Relaxed structures: I41/amd GdVO4(110) on P63mc AlN(10-10)

1 cell of GdVO4(110) on 2 of AlN(10-10), with [1-11] along [1-21-3]; the film is strained by −1.8% and −1.8% in the plane and +2.2% along its normal. The learned potential PET-MAD placed the film on the substrate, for up to three pairs of terminations. DFT then relaxed up to 6 Å on each side of the interface, with the rest of the substrate held and the rest of the film rigid, and the same atoms of each slab alone.

The interface (28 Al, 8 Gd, 28 N, 32 O and 8 V atoms), relaxed in r2SCAN+rVV10:
104
Lattice="3.1016 4.9718 0 -3.1016 4.9718 0 0 0 51.84" pbc="T T F"
N -0.002 3.088 6.624
N -0.002 8.06 6.624
Al -0.003 4.838 6.82
Al -0.003 9.81 6.82
Al -1.552 2.504 7.39
Al 1.55 2.504 7.39
N -1.553 5.576 7.453
N 1.548 5.576 7.453
N -1.552 3.065 9.264
N 1.55 3.065 9.264
Al -1.552 4.949 9.3
Al 1.55 4.949 9.3
N -0.002 0.586 10.15
Al -0.001 2.49 10.146
N -0.002 5.558 10.15
Al -0.001 7.461 10.146
N 0 3.066 11.944
Al 0 4.963 11.944
N 0 8.038 11.944
Al 0 9.935 11.944
N -1.551 5.552 12.84
N 1.551 5.552 12.84
Al -1.551 7.449 12.84
Al 1.551 7.449 12.84
N -1.551 3.066 14.63
N 1.551 3.066 14.63
Al -1.551 4.963 14.63
Al 1.551 4.963 14.63
N 0 0.58 15.526
Al 0 2.478 15.526
N 0 5.552 15.526
Al 0 7.449 15.526
N 0 3.066 17.316
Al 0 4.963 17.316
N 0 8.038 17.316
Al 0 9.935 17.316
N -1.551 5.552 18.212
N 1.551 5.552 18.212
Al -1.551 7.449 18.212
Al 1.551 7.449 18.212
N -1.541 3.066 20.018
N 1.556 3.072 19.989
Al -1.56 4.964 20.017
Al 1.546 4.971 19.998
N -0.016 0.587 20.907
Al 0.028 2.477 20.899
N -0.004 5.551 20.899
Al -0.007 7.451 20.887
N 0.111 3.068 22.708
Al 0.058 4.966 22.703
Al 2.979 4.984 22.721
N -0.032 8.071 22.663
Al -1.525 2.565 23.451
N -1.588 5.452 23.494
N 1.487 5.689 23.631
Al -1.458 7.347 23.612
O -1.443 3.321 25.084
O -0.969 6.991 25.322
V -1.603 5.137 25.395
O -0.017 0.39 25.922
Gd 1.1 6.402 26.203
O -0.514 5.004 26.846
O 0.885 7.982 27.944
O 1.779 4.99 28.09
V -0.243 8.911 28.85
Gd -0.253 4.062 28.871
O 1.722 2.958 29.684
O -2.277 4.844 29.833
O -0.749 2.422 30.507
O 0.184 5.547 30.526
Gd -1.825 6.478 31.444
V 1.276 6.481 31.445
O 2.357 5.548 32.378
O 0.194 7.411 32.38
O 0.807 3.059 33.098
O -1.357 4.923 33.095
V -0.275 3.992 34.03
Gd -0.275 8.967 34.032
O -1.356 3.073 34.972
O 0.805 4.915 34.971
O 0.195 0.588 35.678
O -0.745 7.404 35.68
V -1.826 6.481 36.62
Gd 1.276 6.478 36.619
O 0.194 2.44 37.555
O -0.745 5.548 37.553
O 1.745 4.923 38.27
O 0.807 8.031 38.273
Gd -0.274 3.996 39.207
V -0.275 8.964 39.206
O 1.738 3.074 40.14
O -2.289 4.914 40.139
O -0.74 2.429 40.815
O 0.191 5.563 40.815
V 1.276 6.481 41.734
Gd -1.825 6.479 41.792
O 2.353 5.526 42.648
O 0.197 7.433 42.651
O 0.779 2.978 43.46
O -1.332 5.01 43.463
Gd -0.274 8.967 44.182
V -0.274 3.995 44.421
O -1.51 3.233 45.288
O 0.963 4.754 45.288

The strained slab of I41/amd GdVO4(110) alone (8 Gd, 32 O and 8 V atoms), relaxed in r2SCAN+rVV10:
48
Lattice="3.1016 4.9718 0 -3.1016 4.9718 0 0 0 33.6" pbc="T T F"
O 0.045 0.753 6.755
O -0.623 7.27 6.758
V -1.84 6.495 7.635
Gd 1.262 6.495 7.84
O 0.213 2.535 8.597
O -0.79 5.481 8.594
O 1.736 4.965 9.422
O 0.788 8.024 9.425
Gd -0.289 4.01 10.298
V -0.289 8.981 10.339
O 1.737 3.09 11.27
O -2.314 4.93 11.267
O -0.763 2.45 11.983
O 0.186 5.572 11.98
Gd -1.84 6.494 12.919
V 1.262 6.497 12.92
O 2.342 5.564 13.854
O 0.179 7.427 13.855
O 0.792 3.075 14.573
O -1.371 4.939 14.571
V -0.289 4.008 15.506
Gd -0.289 8.983 15.507
O -1.37 3.089 16.448
O 0.791 4.931 16.446
O 0.181 0.604 17.154
O -0.759 7.419 17.155
V -1.84 6.497 18.096
Gd 1.262 6.494 18.094
O 0.179 2.455 19.031
O -0.759 5.564 19.029
O 1.731 4.939 19.746
O 0.792 8.047 19.749
Gd -0.289 4.011 20.682
V -0.289 8.979 20.681
O 1.724 3.089 21.615
O -2.304 4.93 21.614
O -0.755 2.445 22.291
O 0.176 5.579 22.291
V 1.262 6.497 23.21
Gd -1.839 6.495 23.268
O 2.339 5.542 24.123
O 0.183 7.448 24.126
O 0.765 2.994 24.935
O -1.347 5.026 24.938
Gd -0.288 8.983 25.658
V -0.288 4.011 25.897
O -1.524 3.249 26.764
O 0.948 4.77 26.764
